Relaxed structures: P21/c MoO2(10-1) on R-3m Sb2Te2Se(0001)

4 cells of MoO2(10-1) on 7 of Sb2Te2Se(0001), with [1-21] along [41-50]; the film is strained by −0.2% and −1.1% in the plane and +0.8% along its normal. The learned potential PET-MAD placed the film on the substrate, for up to three pairs of terminations. DFT then relaxed up to 6 Å on each side of the interface, with the rest of the substrate held and the rest of the film rigid, and the same atoms of each slab alone.

The interface (40 Mo, 80 O, 42 Sb, 21 Se and 42 Te atoms), relaxed in r2SCAN+rVV10:
225
Lattice="-2.0995 10.9095 0 -8.3982 -7.273 0 0 0 56" pbc="T T F"
Te -6.294 -3.638 6.639
Te -8.393 -0.001 6.639
Te -4.194 -0.001 6.639
Te -10.493 3.635 6.639
Te -6.294 3.635 6.639
Te -2.095 3.635 6.639
Te -4.194 7.272 6.639
Sb -8.395 -2.423 8.362
Sb -4.195 -2.423 8.362
Sb -6.295 1.214 8.362
Sb -2.096 1.213 8.362
Sb -8.395 4.85 8.362
Sb -4.195 4.85 8.362
Sb -2.096 8.486 8.362
Se -8.392 -4.846 10.159
Se -6.293 -1.21 10.159
Se -2.094 -1.21 10.159
Se -8.392 2.427 10.159
Se -4.193 2.427 10.159
Se -6.293 6.063 10.159
Se -2.094 6.063 10.159
Sb -6.299 -3.637 11.953
Sb -8.398 0 11.953
Sb -4.199 0 11.953
Sb 0 0 11.953
Sb -6.299 3.636 11.953
Sb -2.1 3.636 11.953
Sb -4.199 7.273 11.953
Te -8.398 -2.424 13.687
Te -4.199 -2.424 13.687
Te -6.299 1.212 13.687
Te -2.099 1.212 13.687
Te -8.398 4.849 13.687
Te -4.199 4.849 13.687
Te -2.099 8.485 13.687
Te -8.398 -4.849 16.796
Te -6.299 -1.212 16.796
Te -2.1 -1.212 16.796
Te -8.398 2.424 16.796
Te -4.199 2.424 16.796
Te -6.299 6.061 16.796
Te -2.099 6.061 16.796
Sb -6.299 -3.637 18.53
Sb -8.398 0 18.53
Sb -4.199 0 18.53
Sb 0 0 18.53
Sb -6.299 3.636 18.53
Sb -2.1 3.636 18.53
Sb -4.199 7.273 18.53
Se -8.398 -2.424 20.312
Se -4.199 -2.424 20.312
Se -6.299 1.212 20.312
Se -2.099 1.212 20.312
Se -8.398 4.849 20.312
Se -4.199 4.849 20.312
Se -2.099 8.485 20.312
Sb -8.398 -4.849 22.093
Sb -6.299 -1.212 22.093
Sb -2.1 -1.212 22.093
Sb -8.398 2.424 22.093
Sb -4.199 2.424 22.093
Sb -6.299 6.061 22.093
Sb -2.099 6.061 22.093
Te -6.299 -3.637 23.827
Te -8.398 0 23.827
Te -4.199 0 23.827
Te 0 0 23.827
Te -6.299 3.636 23.827
Te -2.1 3.636 23.827
Te -4.199 7.273 23.827
Te -8.398 -2.424 26.936
Te -4.199 -2.424 26.936
Te -6.299 1.212 26.936
Te -2.099 1.212 26.936
Te -8.398 4.849 26.936
Te -4.199 4.849 26.936
Te -2.099 8.485 26.936
Sb -8.398 -4.849 28.671
Sb -6.299 -1.212 28.671
Sb -2.1 -1.212 28.671
Sb -8.398 2.424 28.671
Sb -4.199 2.424 28.671
Sb -6.299 6.061 28.671
Sb -2.099 6.061 28.671
Se -8.397 -7.248 30.437
Se -6.291 -3.633 30.45
Se -8.382 0.015 30.423
Se -6.336 3.613 30.444
Se -2.094 3.627 30.44
Se -4.213 -0.013 30.462
Se -4.212 7.262 30.455
Sb -8.407 -2.423 32.205
Sb -2.092 1.23 32.242
Sb -4.214 4.861 32.231
Sb -2.108 8.494 32.194
Sb -4.214 -2.431 32.268
Sb -6.312 1.198 32.281
Sb -8.408 4.838 32.254
Te -8.419 -4.795 33.942
Te -2.064 -1.23 33.942
Te -2.134 6.077 33.881
Te -6.315 -1.244 33.99
Te -8.429 2.426 33.974
Te -4.189 2.401 33.981
Te -6.284 6.026 33.975
O -8.242 -6.441 36.607
O -2.99 4.501 36.597
O -6.364 -4.487 36.663
O -4.11 -2.633 36.655
O -9.452 -0.882 36.67
O -7.193 0.963 36.66
O -2.618 -0.304 37.087
O -5.78 3.369 37.111
Mo -0.914 0.051 37.847
Mo -4.053 3.689 37.83
Mo -5.14 -3.739 37.972
Mo -8.274 -0.085 37.977
Mo -7.232 -5.498 38.065
Mo -3.209 -1.86 38.058
Mo -6.332 1.783 38.056
Mo -1.988 5.419 38.065
O -4.427 1.854 38.715
O -3.392 9.131 38.703
O -8.61 -1.79 38.904
O -6.541 -0.06 38.908
O -9.643 3.616 38.879
O -2.29 3.625 38.879
O -7.538 5.439 38.868
O -5.476 7.191 38.86
O -9.178 0.954 39.221
O -6.013 -2.715 39.255
O -1.747 0.917 39.302
O -4.87 4.528 39.328
O -2.941 6.462 39.332
O -8.173 -4.465 39.354
O -4.017 -0.883 39.437
O -7.159 2.743 39.453
Mo -3.475 0.957 40.329
Mo -2.448 8.239 40.323
Mo -7.669 -2.705 40.381
Mo -8.968 2.537 40.443
Mo -1.593 2.534 40.43
Mo -6.593 4.558 40.376
Mo -4.724 6.15 40.448
Mo -5.807 -1.115 40.465
O -5.284 0.697 41.304
O -8.418 4.317 41.331
O -1.076 4.307 41.334
O -4.239 7.958 41.299
O -7.486 -1.099 41.514
O -3.305 2.557 41.465
O -6.425 6.173 41.495
O -2.267 9.829 41.48
O -6.923 -3.82 41.723
O -2.744 -0.156 41.717
O -5.882 3.462 41.742
O -1.687 7.11 41.699
O -4.825 -2.117 41.861
O -7.985 1.526 41.853
O -0.631 1.538 41.862
O -3.774 5.168 41.875
Mo -7.166 -5.491 42.75
Mo -2.967 -1.855 42.75
Mo -6.116 1.782 42.75
Mo -1.917 5.418 42.75
Mo -5.357 -3.816 42.912
Mo -8.506 -0.179 42.912
Mo -1.158 -0.179 42.912
Mo -4.307 3.457 42.912
O -6.666 0.095 43.82
O -9.815 3.731 43.82
O -2.467 3.731 43.82
O -5.616 7.368 43.82
O -8.757 -1.831 43.981
O -4.558 1.806 43.981
O -7.708 5.442 43.981
O -3.508 9.079 43.981
O -8.177 -4.543 44.157
O -3.978 -0.907 44.157
O -7.127 2.73 44.157
O -2.928 6.366 44.157
O -6.21 -2.7 44.32
O -9.359 0.937 44.32
O -2.011 0.937 44.32
O -5.16 4.573 44.32
Mo -5.679 -0.915 45.196
Mo -8.828 2.721 45.196
Mo -1.48 2.721 45.196
Mo -4.629 6.358 45.196
Mo -7.977 -2.971 45.314
Mo -3.778 0.666 45.314
Mo -6.928 4.302 45.314
Mo -2.728 7.939 45.314
O -7.43 -1.177 46.302
O -3.231 2.46 46.302
O -6.38 6.096 46.302
O -2.181 9.733 46.302
O -5.455 0.64 46.431
O -8.605 4.276 46.431
O -1.256 4.276 46.431
O -4.406 7.913 46.431
O -4.914 -2.025 46.672
O -8.063 1.611 46.672
O -0.715 1.611 46.672
O -3.864 5.248 46.672
O -7.021 -3.898 46.851
O -2.822 -0.262 46.851
O -5.971 3.375 46.851
O -1.772 7.011 46.851
Mo -5.156 -3.788 47.604
Mo -8.305 -0.152 47.604
Mo -0.957 -0.152 47.604
Mo -4.106 3.485 47.604
Mo -7.442 -5.694 47.745
Mo -3.243 -2.057 47.745
Mo -6.393 1.579 47.745
Mo -2.193 5.216 47.745
O -5.917 -5.122 48.763
O -9.067 -1.486 48.763
O -1.718 -1.486 48.763
O -4.868 2.151 48.763
O -8.454 -6.585 49.07
O -4.255 -2.948 49.07
O -7.404 0.688 49.07
O -3.205 4.325 49.07

The strained slab of P21/c MoO2(10-1) alone (40 Mo and 80 O atoms), relaxed in r2SCAN+rVV10:
120
Lattice="-2.0995 10.9095 0 -8.3982 -7.273 0 0 0 25.6" pbc="T T F"
O -8.115 -6.562 6.583
O -3.916 -2.926 6.583
O -7.065 0.711 6.583
O -2.866 4.347 6.583
O -6.754 -4.08 7.019
O -2.555 -0.444 7.019
O -5.704 3.193 7.019
O -1.505 6.829 7.019
Mo -5.078 -3.705 7.817
Mo -8.227 -0.068 7.817
Mo -0.879 -0.069 7.817
Mo -4.028 3.568 7.817
Mo -7.356 -5.583 8.039
Mo -3.157 -1.947 8.039
Mo -6.306 1.69 8.039
Mo -2.107 5.326 8.039
O -8.653 -1.852 8.758
O -4.454 1.785 8.758
O -7.603 5.421 8.758
O -3.404 9.058 8.758
O -6.555 -0.102 8.95
O -9.704 3.535 8.95
O -2.356 3.535 8.95
O -5.505 7.171 8.95
O -5.974 -2.806 9.257
O -9.123 0.831 9.257
O -1.775 0.831 9.257
O -4.924 4.467 9.257
O -8.245 -4.587 9.367
O -4.046 -0.95 9.367
O -7.195 2.686 9.367
O -2.996 6.323 9.367
Mo -7.688 -2.794 10.309
Mo -3.489 0.842 10.309
Mo -6.639 4.479 10.309
Mo -2.439 8.115 10.309
Mo -5.816 -1.214 10.424
Mo -8.965 2.423 10.423
Mo -1.616 2.423 10.424
Mo -4.766 6.059 10.424
O -5.282 0.58 11.294
O -8.431 4.216 11.294
O -1.083 4.216 11.294
O -4.232 7.853 11.294
O -7.515 -1.212 11.472
O -3.316 2.425 11.472
O -6.465 6.061 11.472
O -2.266 9.698 11.472
O -6.947 -3.909 11.681
O -2.747 -0.273 11.681
O -5.897 3.364 11.681
O -1.698 7 11.681
O -4.839 -2.212 11.843
O -7.988 1.425 11.843
O -0.64 1.425 11.843
O -3.789 5.061 11.843
Mo -7.181 -5.593 12.717
Mo -2.982 -1.956 12.717
Mo -6.131 1.68 12.717
Mo -1.932 5.317 12.717
Mo -5.372 -3.917 12.879
Mo -8.521 -0.281 12.879
Mo -1.173 -0.281 12.879
Mo -4.322 3.356 12.879
O -6.681 -0.007 13.787
O -9.83 3.63 13.787
O -2.482 3.63 13.787
O -5.631 7.266 13.787
O -8.773 -1.932 13.947
O -4.573 1.704 13.947
O -7.723 5.341 13.947
O -3.524 8.977 13.947
O -8.192 -4.644 14.124
O -3.993 -1.008 14.124
O -7.143 2.629 14.124
O -2.943 6.265 14.124
O -6.225 -2.801 14.287
O -9.375 0.836 14.287
O -2.026 0.836 14.287
O -5.176 4.472 14.287
Mo -5.694 -1.016 15.162
Mo -8.844 2.62 15.162
Mo -1.495 2.62 15.162
Mo -4.644 6.257 15.162
Mo -7.993 -3.072 15.281
Mo -3.793 0.564 15.281
Mo -6.943 4.201 15.281
Mo -2.744 7.837 15.281
O -7.446 -1.278 16.269
O -3.246 2.358 16.269
O -6.396 5.995 16.269
O -2.197 9.631 16.269
O -5.471 0.539 16.398
O -8.62 4.175 16.398
O -1.272 4.175 16.398
O -4.421 7.812 16.398
O -4.929 -2.127 16.639
O -8.079 1.51 16.639
O -0.73 1.51 16.639
O -3.88 5.146 16.639
O -7.036 -3.999 16.818
O -2.837 -0.363 16.818
O -5.987 3.274 16.818
O -1.787 6.91 16.818
Mo -5.171 -3.889 17.571
Mo -8.32 -0.253 17.571
Mo -0.972 -0.253 17.571
Mo -4.121 3.384 17.571
Mo -7.458 -5.795 17.712
Mo -3.259 -2.159 17.712
Mo -6.408 1.478 17.712
Mo -2.209 5.114 17.712
O -9.082 -1.587 18.73
O -4.883 2.05 18.73
O -8.032 5.686 18.73
O -3.833 9.323 18.73
O -8.469 -6.686 19.037
O -4.27 -3.05 19.037
O -7.42 0.587 19.037
O -3.221 4.223 19.037
